Relaxed point defects in ScRbTe2 (P63/mmc)

Each is one defect in a periodic cell, named by the atoms that it adds and removes. Nearby atoms may have rearranged, and its site needn't be the most stable one. Unless it was free, the lattice is the bulk crystal's, which may come from another functional.

Rb in place of one Te atom (Rb15Sc14Te27, charge +3), relaxed in r2SCAN+rVV10:
56
Lattice="8.5909 7.4399 0 -2.1477 11.1599 0 0 0 16.8088" pbc="T T T"
Sc 0.066 7.356 0.032
Sc 4.333 7.517 0.033
Sc 2.045 11.137 0.037
Sc 4.296 14.863 0.059
Te 2.176 6.099 1.621
Te 6.537 6.247 1.599
Te -0.097 9.93 1.622
Te 4.345 9.973 1.616
Te 6.446 13.513 1.596
Te 2.051 13.682 1.604
Rb 0.006 2.462 1.763
Rb 4.343 4.941 4.316
Rb 2.141 8.671 4.261
Rb 4.28 12.431 4.316
Rb 6.408 16.076 4.316
Rb 0.001 5.167 4.429
Rb 6.248 8.559 4.43
Rb 0.186 12.285 4.435
Te -0.005 2.47 6.689
Te 2.189 6.218 6.823
Te -0.003 9.861 6.825
Te 4.247 9.936 6.827
Te 6.437 6.158 6.863
Te 2.177 13.643 6.859
Te 6.413 13.652 6.857
Sc 2.164 3.721 8.384
Sc 0.02 7.413 8.437
Sc 4.302 7.457 8.44
Sc 2.12 11.143 8.44
Sc 6.429 11.161 8.386
Sc 6.444 18.576 8.388
Sc 4.295 14.87 8.493
Te 0.023 4.913 9.972
Te 4.285 4.99 10.037
Te 2.151 8.669 10.04
Te 6.473 8.708 9.977
Te -0.04 12.4 9.976
Te 4.272 12.358 10.037
Te 6.487 16.104 10.035
Rb 0 2.476 12.526
Rb 6.559 6.276 12.461
Rb 6.465 13.49 12.461
Rb 2.022 13.682 12.464
Rb 2.076 6.201 12.558
Rb 4.324 9.837 12.558
Rb 0.05 9.971 12.554
Te 4.538 5.116 15.074
Te 4.034 12.504 15.072
Te 6.477 15.821 15.073
Te 2.149 8.67 15.261
Te 0.007 4.817 15.369
Te 6.563 8.739 15.366
Te -0.117 12.456 15.357
Sc 2.543 3.954 16.521
Sc 6.032 11.363 16.527
Sc 6.46 18.128 16.52

Rb in place of one Te atom (Rb15Sc14Te27, charge +2, atomic moments summing to 0.6 μB), relaxed in r2SCAN+rVV10:
56
Lattice="8.5909 7.4399 0 -2.1477 11.1599 0 0 0 16.8088" pbc="T T T"
Sc 0.047 7.378 0.04
Sc 4.327 7.504 0.043
Sc 2.064 11.144 0.043
Sc 4.283 14.854 0.053
Te 2.164 6.096 1.617
Te 6.532 6.249 1.621
Te -0.1 9.935 1.637
Te 4.337 9.961 1.635
Te 6.469 13.513 1.601
Te 2.057 13.665 1.631
Rb 0.006 2.498 1.696
Rb 2.14 8.666 4.224
Rb 4.337 4.942 4.272
Rb 4.284 12.432 4.273
Rb 6.406 16.07 4.271
Rb 0.004 5.163 4.401
Rb 6.26 8.568 4.401
Rb 0.172 12.288 4.403
Te -0.005 2.472 6.699
Te 2.188 6.217 6.821
Te -0.004 9.86 6.818
Te 4.249 9.934 6.821
Te 6.437 6.157 6.854
Te 2.177 13.643 6.851
Te 6.413 13.651 6.852
Sc 2.167 3.721 8.387
Sc 0.019 7.414 8.438
Sc 4.303 7.456 8.437
Sc 2.123 11.143 8.436
Sc 6.427 11.161 8.389
Sc 6.444 18.572 8.388
Sc 4.295 14.87 8.49
Te 0.023 4.915 9.98
Te 4.288 4.99 10.041
Te 2.152 8.669 10.042
Te 6.473 8.706 9.981
Te -0.038 12.398 9.981
Te 4.271 12.36 10.041
Te 6.486 16.103 10.038
Rb 6.568 6.281 12.496
Rb 6.462 13.484 12.496
Rb 2.011 13.692 12.497
Rb -0.001 2.474 12.562
Rb 2.079 6.203 12.601
Rb 4.327 9.831 12.594
Rb 0.057 9.968 12.59
Te 4.541 5.128 15.067
Te 4.028 12.497 15.055
Te 6.485 15.832 15.06
Te 2.155 8.673 15.255
Te -0.121 12.443 15.348
Te 0.006 4.823 15.367
Te 6.557 8.741 15.365
Sc 2.564 3.935 16.523
Sc 6.022 11.367 16.539
Sc 6.455 18.121 16.529

Sc in place of one Te atom (Rb14Sc15Te27, charge +1, atomic moments summing to 1.6 μB), relaxed in r2SCAN+rVV10:
56
Lattice="8.5909 7.4399 0 -2.1477 11.1599 0 0 0 16.8088" pbc="T T T"
Sc 0.047 7.394 0.042
Sc 4.316 7.495 0.049
Sc 4.3 14.867 0.011
Sc 2.073 11.143 0.078
Sc -0.002 2.48 0.602
Te 6.436 13.636 1.628
Te 2.177 6.208 1.668
Te 6.442 6.171 1.652
Te -0.01 9.857 1.696
Te 4.259 9.93 1.673
Te 2.171 13.658 1.66
Rb -0.003 4.92 4.239
Rb 6.479 8.69 4.235
Rb -0.038 12.416 4.236
Rb 4.302 4.953 4.281
Rb 2.157 8.67 4.292
Rb 4.298 12.405 4.281
Rb 6.422 16.095 4.283
Te -0.004 2.476 6.819
Te 2.143 6.194 6.818
Te 6.435 6.196 6.824
Te -0.004 9.915 6.809
Te 4.299 9.917 6.816
Te 2.145 13.627 6.824
Te 6.446 13.635 6.83
Sc 2.16 3.716 8.418
Sc 0.012 7.437 8.426
Sc 4.293 7.445 8.424
Sc 2.143 11.144 8.422
Sc 6.436 11.164 8.423
Sc 4.295 14.873 8.442
Sc 6.44 18.581 8.414
Te 0.019 4.943 10.016
Te 4.307 4.986 10.039
Te 2.153 8.676 10.042
Te 6.454 8.691 10.014
Te -0.016 12.386 10.01
Te 4.267 12.384 10.045
Te 6.472 16.095 10.039
Rb 6.574 6.269 12.541
Rb 6.447 13.496 12.545
Rb 2.008 13.705 12.542
Rb 0.003 2.471 12.591
Rb 2.09 6.204 12.617
Rb 4.332 9.853 12.618
Rb 0.042 9.971 12.624
Te 4.498 5.124 15.082
Te 4.034 12.476 15.084
Te 6.496 15.874 15.083
Te 2.147 8.682 15.243
Te 0.006 4.83 15.393
Te 6.561 8.737 15.401
Te -0.119 12.455 15.401
Sc 2.544 3.952 16.72
Sc 6.038 11.369 16.705
Sc 6.462 18.135 16.738

Sc in place of one Te atom (Rb14Sc15Te27, charge +3, atomic moments summing to 1.2 μB), relaxed in r2SCAN+rVV10:
56
Lattice="8.5909 7.4399 0 -2.1477 11.1599 0 0 0 16.8088" pbc="T T T"
Sc 4.401 14.848 0.005
Sc 4.288 7.426 0.136
Sc 1.863 11.148 0.103
Sc 6.422 18.301 0.121
Sc -0.174 3.403 0.338
Te 6.647 13.196 1.471
Te 2.07 5.935 1.61
Te 2.249 13.652 1.642
Te 6.43 6.11 1.711
Te -0.076 9.767 1.73
Te 3.947 9.773 1.847
Rb 4.283 4.97 4.344
Rb 6.481 8.675 4.294
Rb 0 12.387 4.288
Rb 4.317 12.399 4.339
Rb 6.399 15.985 4.328
Rb 0.028 4.921 4.448
Rb 2.034 8.534 4.426
Te 0.01 2.457 6.843
Te 6.456 6.189 6.802
Te -0.023 9.915 6.812
Te 4.307 9.91 6.788
Te 2.147 13.641 6.812
Te 6.466 13.622 6.845
Te 2.165 6.155 6.876
Sc 0.03 7.437 8.439
Sc 4.321 7.45 8.397
Sc 2.159 11.164 8.385
Sc 6.446 11.163 8.429
Sc 4.317 14.87 8.418
Sc 6.443 18.568 8.411
Sc 2.167 3.695 8.459
Te 4.366 4.986 9.995
Te 2.18 8.718 9.987
Te 6.449 8.693 9.996
Te -0.008 12.359 10.007
Te 4.285 12.401 10.022
Te 6.49 16.094 10.019
Te 0.03 4.962 10.05
Rb 2.301 6.31 12.429
Rb 1.981 13.752 12.436
Rb -0.015 2.469 12.489
Rb 6.644 6.302 12.455
Rb 4.345 9.921 12.523
Rb 6.436 13.602 12.54
Rb 0.074 9.937 12.559
Te 0.358 5.033 14.985
Te 3.876 12.52 15.041
Te 4.68 5.202 15.068
Te 6.523 16.02 15.203
Te 2.223 8.719 15.26
Te -0.278 12.539 15.471
Te 6.587 8.875 15.572
Sc 2.784 3.892 16.537
Sc 0.119 7.392 16.731
Sc 5.418 11.124 16.782

Sc in place of one Te atom (Rb14Sc15Te27, charge -1), relaxed in r2SCAN+rVV10:
56
Lattice="8.5909 7.4399 0 -2.1477 11.1599 0 0 0 16.8088" pbc="T T T"
Sc 0.007 7.395 0.028
Sc 4.313 7.496 0.041
Sc 2.073 11.151 0.063
Sc 0.031 2.427 0.532
Te 6.421 13.667 1.648
Te 2.17 6.239 1.684
Te 6.408 6.16 1.687
Te 0.007 9.84 1.72
Te 4.26 9.93 1.69
Te 2.17 13.652 1.67
Rb -0.008 4.929 4.188
Rb 6.469 8.685 4.202
Rb -0.009 12.404 4.208
Rb 4.305 12.408 4.241
Rb 4.282 4.944 4.251
Rb 2.168 8.668 4.268
Rb 6.417 16.101 4.253
Te 0.001 2.471 6.797
Te 2.144 6.186 6.805
Te 6.436 6.191 6.812
Te -0.007 9.91 6.802
Te 4.303 9.915 6.806
Te 2.151 13.623 6.813
Te 6.444 13.632 6.816
Sc 2.163 3.713 8.413
Sc 0.012 7.433 8.421
Sc 4.295 7.442 8.42
Sc 2.146 11.143 8.418
Sc 6.442 11.163 8.416
Sc 4.298 14.872 8.441
Sc 6.441 18.583 8.413
Te 0.023 4.943 10.025
Te 4.302 4.986 10.047
Te 2.156 8.677 10.048
Te 6.455 8.698 10.023
Te -0.012 12.391 10.021
Te 4.273 12.38 10.048
Te 6.474 16.102 10.044
Rb 0.001 2.467 12.635
Rb 6.572 6.287 12.581
Rb 6.454 13.478 12.586
Rb 2.014 13.702 12.585
Rb 2.071 6.201 12.657
Rb 4.347 9.844 12.674
Rb 0.041 9.989 12.656
Te 6.49 15.902 15.044
Te 4.457 5.133 15.056
Te 4.066 12.468 15.085
Te 2.136 8.687 15.23
Te 0.007 4.817 15.383
Te 6.581 8.719 15.409
Te -0.114 12.449 15.394
Sc 2.533 3.976 16.745
Sc 6.047 11.377 16.727
Sc 4.298 14.904 16.801
Sc 6.458 18.12 16.784

Sc in place of one Te atom (Rb14Sc15Te27, charge +2, atomic moments summing to 1.8 μB), loosely relaxed in r2SCAN+rVV10:
56
Lattice="8.5909 7.4399 0 -2.1477 11.1599 0 0 0 16.8088" pbc="T T T"
Sc 0.065 7.389 0.043
Sc 4.293 14.876 0.004
Sc 4.319 7.498 0.053
Sc 2.079 11.132 0.09
Sc -0.073 2.479 0.344
Te 6.457 13.599 1.613
Te 2.192 6.216 1.686
Te 6.47 6.198 1.65
Te -0.012 9.861 1.703
Te 4.286 9.93 1.677
Te 2.183 13.656 1.677
Rb -0.002 4.983 4.297
Rb 4.314 4.963 4.307
Rb 6.433 8.649 4.312
Rb 2.165 8.696 4.32
Rb 0.002 12.4 4.283
Rb 4.307 12.415 4.312
Rb 6.415 16.084 4.312
Te -0.006 2.49 6.803
Te 2.148 6.211 6.817
Te 6.437 6.197 6.839
Te -0.013 9.922 6.812
Te 4.304 9.933 6.835
Te 2.147 13.643 6.827
Te 6.442 13.638 6.846
Sc 2.158 3.732 8.408
Sc 0.011 7.448 8.422
Sc 4.29 7.455 8.422
Sc 2.134 11.159 8.413
Sc 6.439 11.172 8.433
Sc 4.296 14.879 8.444
Sc 6.439 18.592 8.41
Te 0.03 4.954 10.011
Te 4.299 4.992 10.018
Te 2.149 8.689 10.025
Te 6.449 8.696 10.011
Te -0.02 12.402 9.991
Te 4.258 12.396 10.031
Te 6.474 16.112 10.027
Rb 0.004 2.48 12.547
Rb 6.557 6.248 12.509
Rb 6.438 13.498 12.493
Rb 1.991 13.729 12.502
Rb 2.116 6.233 12.58
Rb 4.316 9.882 12.576
Rb 0.049 9.976 12.589
Te 4.491 5.13 15.081
Te 4.002 12.49 15.052
Te 6.499 15.867 15.068
Te 2.159 8.689 15.243
Te 0.041 4.833 15.365
Te 6.535 8.743 15.354
Te -0.124 12.478 15.413
Sc 5.963 11.408 16.678
Sc 6.48 18.105 16.728
Sc 2.593 3.963 16.753

Sc in place of one Te atom (Rb14Sc15Te27, charge +4, atomic moments summing to 0.7 μB), loosely relaxed in r2SCAN+rVV10:
56
Lattice="8.5909 7.4399 0 -2.1477 11.1599 0 0 0 16.8088" pbc="T T T"
Sc 5.355 11.132 0.047
Sc 6.395 18.129 0.031
Sc -0.136 3.628 0.187
Sc 4.284 7.43 0.174
Sc 1.847 11.135 0.152
Te 6.657 13.197 1.443
Te 2.016 5.844 1.596
Te 6.447 6.085 1.721
Te -0.131 9.737 1.729
Te 2.279 13.639 1.664
Te 3.907 9.76 1.905
Rb 6.413 8.646 4.334
Rb 0.052 12.354 4.329
Rb 4.267 4.952 4.373
Rb 4.346 12.412 4.362
Rb 6.386 15.999 4.377
Rb 0.002 4.96 4.458
Rb 1.99 8.514 4.463
Te 0.003 2.447 6.805
Te 6.445 6.193 6.817
Te -0.036 9.915 6.829
Te 4.286 9.924 6.797
Te 2.161 13.638 6.814
Te 2.169 6.152 6.882
Te 6.466 13.626 6.853
Sc 2.164 3.683 8.434
Sc 0.037 7.431 8.438
Sc 4.319 7.464 8.402
Sc 2.141 11.178 8.392
Sc 6.45 11.166 8.422
Sc 4.328 14.867 8.417
Sc 6.431 18.574 8.415
Te 0.051 4.95 10.035
Te 4.371 4.977 9.966
Te 2.179 8.742 9.976
Te 6.455 8.708 9.999
Te -0.026 12.367 10.012
Te 4.273 12.395 10.017
Te 6.504 16.089 10.017
Rb 6.653 6.286 12.406
Rb 2.404 6.372 12.365
Rb 1.981 13.772 12.418
Rb -0.011 2.456 12.506
Rb 4.362 9.915 12.523
Rb 6.411 13.549 12.474
Rb 0.085 9.937 12.55
Te 0.42 5.133 14.863
Te 4.695 5.249 15.06
Te 3.846 12.49 15.056
Te 6.528 15.941 15.136
Te 2.267 8.744 15.278
Te -0.348 12.569 15.592
Te 6.618 8.935 15.708
Sc 2.86 3.882 16.53
Sc 0.159 7.403 16.71
Sc 4.389 14.813 16.8

Sc in place of one Rb atom (Rb13Sc15Te28, charge +2), relaxed in r2SCAN+rVV10:
56
Lattice="8.5909 7.4399 0 -2.1477 11.1599 0 0 0 16.8088" pbc="T T T"
Te 0.004 2.479 1.489
Te 2.113 6.184 1.482
Te 6.442 6.258 1.527
Te -0.003 9.949 1.487
Te 4.328 9.906 1.485
Te 2.099 13.611 1.521
Te 6.492 13.609 1.519
Rb 0.04 4.929 4.198
Rb 4.285 4.963 4.196
Rb 2.148 8.685 4.192
Rb 6.443 8.722 4.196
Rb -0.041 12.375 4.199
Rb 4.293 12.388 4.198
Rb 6.449 16.127 4.196
Te -0.001 2.477 6.9
Te 2.098 6.181 6.899
Te 6.439 6.257 6.87
Te 4.327 9.898 6.896
Te -0.003 9.96 6.902
Te 2.094 13.601 6.865
Te 6.495 13.612 6.866
Sc 4.296 14.874 8.408
Sc 2.137 3.701 8.516
Sc 4.254 7.4 8.466
Sc -0.012 7.494 8.469
Sc 8.583 7.458 8.518
Sc 2.197 11.141 8.474
Sc 6.463 11.155 8.515
Te 4.324 4.955 10.039
Te 4.289 12.416 10.043
Te 6.432 16.1 10.037
Te 2.15 8.674 10.069
Te -0.168 12.489 10.348
Te 0.004 4.759 10.354
Te 6.617 8.784 10.355
Sc -0.004 2.49 12.522
Rb 6.444 6.094 12.615
Rb 2.27 6.234 12.617
Rb -0.02 9.808 12.615
Rb 4.2 9.992 12.615
Rb 2.232 13.691 12.615
Rb 6.36 13.689 12.617
Te 0.01 4.756 14.856
Te 6.617 8.78 14.859
Te -0.151 12.482 14.882
Te 2.153 8.674 15.149
Te 4.326 4.957 15.177
Te 4.292 12.419 15.173
Te 6.437 16.097 15.175
Sc -0.004 0.021 16.679
Sc 2.135 3.701 16.679
Sc 4.275 7.413 16.729
Sc -0.008 7.477 16.728
Sc 6.472 11.15 16.676
Sc 2.18 11.152 16.722
Sc 4.3 14.88 16.794

Sc in place of one Rb atom (Rb13Sc15Te28, charge +1, atomic moments summing to 0.7 μB), relaxed in r2SCAN+rVV10:
56
Lattice="8.5909 7.4399 0 -2.1477 11.1599 0 0 0 16.8088" pbc="T T T"
Te -0.004 2.483 1.541
Te 2.133 6.183 1.499
Te -0.002 9.902 1.539
Te 4.303 9.91 1.524
Te 6.489 13.602 1.535
Te 6.443 6.229 1.571
Te 2.113 13.616 1.561
Rb 0.041 4.942 4.188
Rb 4.271 4.959 4.188
Rb 2.159 8.662 4.181
Rb 6.442 8.718 4.189
Rb -0.041 12.377 4.184
Rb 4.303 12.391 4.189
Rb 6.445 16.099 4.185
Te 6.438 6.232 6.837
Te -0.004 2.489 6.866
Te 2.13 6.191 6.904
Te -0.001 9.926 6.86
Te 4.301 9.912 6.886
Te 2.109 13.617 6.852
Te 6.487 13.611 6.867
Sc 4.303 14.882 8.414
Sc 2.146 3.7 8.495
Sc 4.307 7.431 8.482
Sc 0.002 7.499 8.456
Sc 8.585 7.459 8.482
Sc 6.439 11.143 8.497
Sc 2.14 11.164 8.484
Te 4.328 4.957 10.037
Te 4.278 12.415 10.041
Te 6.445 16.107 10.032
Te 2.154 8.683 10.064
Te 6.564 8.727 10.22
Te -0.115 12.443 10.212
Te 0.004 4.835 10.266
Sc -0.029 2.676 12.419
Rb 6.466 6.138 12.616
Rb 2.252 6.23 12.615
Rb -0.015 9.857 12.616
Rb 4.291 9.969 12.613
Rb 2.134 13.669 12.615
Rb 6.361 13.683 12.614
Te 0.007 4.782 14.915
Te 6.556 8.712 15.003
Te -0.093 12.425 15.021
Te 2.16 8.676 15.146
Te 4.33 4.951 15.178
Te 4.279 12.412 15.172
Te 6.444 16.097 15.18
Sc 0.002 0.01 16.734
Sc 2.14 3.69 16.709
Sc 4.318 7.437 16.727
Sc 0.006 7.451 16.729
Sc 6.449 11.13 16.703
Sc 2.131 11.163 16.731
Sc 4.303 14.874 16.801

One Rb vacancy (Rb31Sc32Te64, charge -1), relaxed in r2SCAN+rVV10:
127
Lattice="0 0 16.8088 8.5909 -14.8798 0 17.1818 0 0" pbc="T T T"
Sc 8.592 -14.869 0.013
Sc 6.454 -11.168 0.013
Sc 10.727 -11.167 0.013
Sc 15.029 -11.161 0.001
Sc 19.333 -11.163 0.001
Sc 4.298 -7.445 0.001
Sc 12.883 -7.443 0.001
Sc 17.181 -7.441 0
Sc 2.147 -3.718 0.001
Sc 15.035 -3.717 0.001
Te 8.591 -12.401 1.645
Te 12.898 -12.399 1.621
Te 17.18 -12.403 1.61
Te 21.465 -12.4 1.621
Te 6.435 -8.673 1.621
Te 10.746 -8.672 1.622
Te 15.037 -8.679 1.613
Te 19.325 -8.68 1.612
Te 4.297 -4.962 1.61
Te 8.59 -4.96 1.595
Te 12.885 -4.959 1.61
Te 17.182 -4.966 1.613
Te 2.153 -1.253 1.622
Te 15.029 -1.252 1.621
Te 6.443 -1.243 1.595
Te 10.737 -1.241 1.595
Rb 15.036 -13.653 4.203
Rb 19.323 -13.651 4.203
Rb 10.75 -13.649 4.203
Rb 23.611 -13.648 4.203
Rb 8.59 -9.906 4.203
Rb 12.886 -9.921 4.203
Rb 17.18 -9.929 4.203
Rb 21.476 -9.921 4.203
Rb 6.451 -6.194 4.203
Rb 10.731 -6.191 4.203
Rb 15.026 -6.197 4.203
Rb 19.335 -6.198 4.203
Rb 4.306 -2.482 4.203
Rb 8.59 -2.481 4.203
Rb 12.873 -2.478 4.203
Rb 17.181 -2.482 4.203
Te 8.59 -12.402 6.761
Te 12.897 -12.399 6.785
Te 17.18 -12.403 6.796
Te 21.464 -12.4 6.784
Te 6.435 -8.672 6.785
Te 10.745 -8.672 6.785
Te 15.036 -8.679 6.793
Te 19.325 -8.68 6.793
Te 4.297 -4.961 6.796
Te 8.59 -4.961 6.811
Te 12.884 -4.959 6.796
Te 17.181 -4.966 6.793
Te 2.152 -1.253 6.784
Te 15.029 -1.253 6.785
Te 6.441 -1.243 6.811
Te 10.736 -1.242 6.811
Sc 8.591 -14.87 8.392
Sc 12.856 -14.864 8.415
Sc 17.18 -14.872 8.42
Sc 21.505 -14.865 8.414
Sc 6.453 -11.168 8.393
Sc 10.727 -11.167 8.394
Sc 15.029 -11.162 8.406
Sc 19.332 -11.163 8.404
Sc 8.59 -7.476 8.415
Sc 4.298 -7.445 8.405
Sc 12.883 -7.443 8.405
Sc 17.181 -7.441 8.406
Sc 2.147 -3.718 8.405
Sc 6.435 -3.726 8.421
Sc 10.745 -3.725 8.42
Sc 15.035 -3.717 8.405
Te 10.702 -13.62 9.982
Te 15.015 -13.629 10.027
Te 19.346 -13.63 10.027
Te 23.659 -13.623 9.98
Te 8.59 -9.962 9.982
Te 12.887 -9.918 10.005
Te 17.181 -9.919 10.013
Te 21.474 -9.922 10.004
Te 6.441 -6.223 10.027
Te 10.739 -6.222 10.027
Te 15.036 -6.201 10.013
Te 19.327 -6.203 10.013
Te 4.276 -2.472 10.027
Te 8.59 -2.48 10.024
Te 12.905 -2.471 10.027
Te 17.182 -2.484 10.004
Rb 12.744 -12.396 12.608
Rb 17.181 -12.397 12.607
Rb 21.618 -12.401 12.607
Rb 6.509 -8.808 12.608
Rb 10.67 -8.803 12.608
Rb 15.017 -8.69 12.607
Rb 19.347 -8.693 12.608
Rb 4.292 -4.963 12.608
Rb 8.59 -4.981 12.607
Rb 12.889 -4.963 12.607
Rb 17.183 -4.942 12.608
Rb 6.426 -1.231 12.608
Rb 10.756 -1.232 12.607
Rb 2.077 -1.122 12.608
Rb 15.111 -1.122 12.608
Te 10.704 -13.62 15.234
Te 15.016 -13.629 15.188
Te 19.346 -13.63 15.187
Te 23.66 -13.623 15.234
Te 8.591 -9.961 15.234
Te 12.887 -9.918 15.211
Te 17.181 -9.919 15.201
Te 21.475 -9.922 15.211
Te 6.442 -6.223 15.188
Te 10.74 -6.221 15.188
Te 15.036 -6.201 15.201
Te 19.328 -6.203 15.201
Te 4.277 -2.472 15.188
Te 8.591 -2.481 15.191
Te 12.906 -2.471 15.187
Te 17.183 -2.484 15.211
Sc 12.857 -14.864 16.801
Sc 17.181 -14.872 16.794
Sc 21.506 -14.864 16.8
Sc 8.591 -7.475 16.801
Sc 6.436 -3.726 16.794
Sc 10.745 -3.724 16.794
